Relaxed surfaces of VNb4C5 (I4/m)

Miller indices refer to the conventional cell with roughly a = 7.0 Å, c = 4.4 Å. A slab's termination, or an adsorbate's site, needn't be the most stable one. Unless it was free, the lattice is the bulk crystal's, which may come from another functional.

A (001) slab (40 C, 32 Nb and 8 V atoms), relaxed in r2SCAN:
80
Lattice="7.0096 0 0 0 7.0096 0 0 0 30.3292" pbc="T T F"
C 4.955 0.688 7.373
C 0.688 2.055 7.373
C 3.505 3.505 7.353
C 6.321 4.955 7.373
C 2.055 6.321 7.373
Nb 2.787 1.399 7.52
Nb 5.611 2.787 7.52
Nb 1.399 4.223 7.52
Nb 4.223 5.611 7.52
V 0 0 7.621
C 0 0 9.627
C 2.816 1.434 9.58
C 5.576 2.816 9.58
V 3.505 3.505 9.621
C 1.434 4.194 9.58
C 4.194 5.576 9.58
Nb 4.927 0.703 9.663
Nb 0.703 2.082 9.663
Nb 6.306 4.927 9.663
Nb 2.082 6.306 9.663
V 0 0 11.838
Nb 2.788 1.42 11.824
Nb 5.59 2.788 11.824
C 3.505 3.505 11.828
Nb 1.42 4.221 11.824
Nb 4.221 5.59 11.824
C 4.933 0.693 11.85
C 0.693 2.077 11.85
C 6.317 4.933 11.85
C 2.077 6.317 11.85
C 0 0 14.032
C 2.813 1.431 14.049
C 5.578 2.813 14.049
C 1.431 4.197 14.049
C 4.197 5.578 14.049
Nb 4.916 0.719 14.054
Nb 0.719 2.094 14.054
V 3.505 3.505 14.104
Nb 6.29 4.916 14.054
Nb 2.094 6.29 14.054
V 0 0 16.226
C 4.936 0.692 16.28
Nb 2.785 1.411 16.275
C 0.692 2.074 16.28
Nb 5.599 2.785 16.275
C 3.505 3.505 16.297
Nb 1.411 4.224 16.275
C 6.318 4.936 16.28
Nb 4.224 5.599 16.275
C 2.074 6.318 16.28
C 0 0 18.501
Nb 4.925 0.716 18.505
C 2.812 1.428 18.479
Nb 0.716 2.085 18.505
C 5.582 2.812 18.479
V 3.505 3.505 18.491
C 1.428 4.197 18.479
Nb 6.293 4.925 18.505
C 4.197 5.582 18.479
Nb 2.085 6.293 18.505
V 0 0 20.708
C 4.939 0.689 20.749
Nb 2.801 1.422 20.667
C 0.689 2.071 20.749
Nb 5.587 2.801 20.667
C 3.505 3.505 20.702
Nb 1.422 4.208 20.667
C 6.321 4.939 20.749
Nb 4.208 5.587 20.667
C 2.071 6.321 20.749
V 3.505 3.505 22.708
Nb 4.904 0.718 22.81
Nb 0.718 2.106 22.81
Nb 6.292 4.904 22.81
Nb 2.106 6.292 22.81
C 0 0 22.976
C 2.816 1.45 22.956
C 5.559 2.816 22.956
C 1.45 4.193 22.956
C 4.193 5.559 22.956
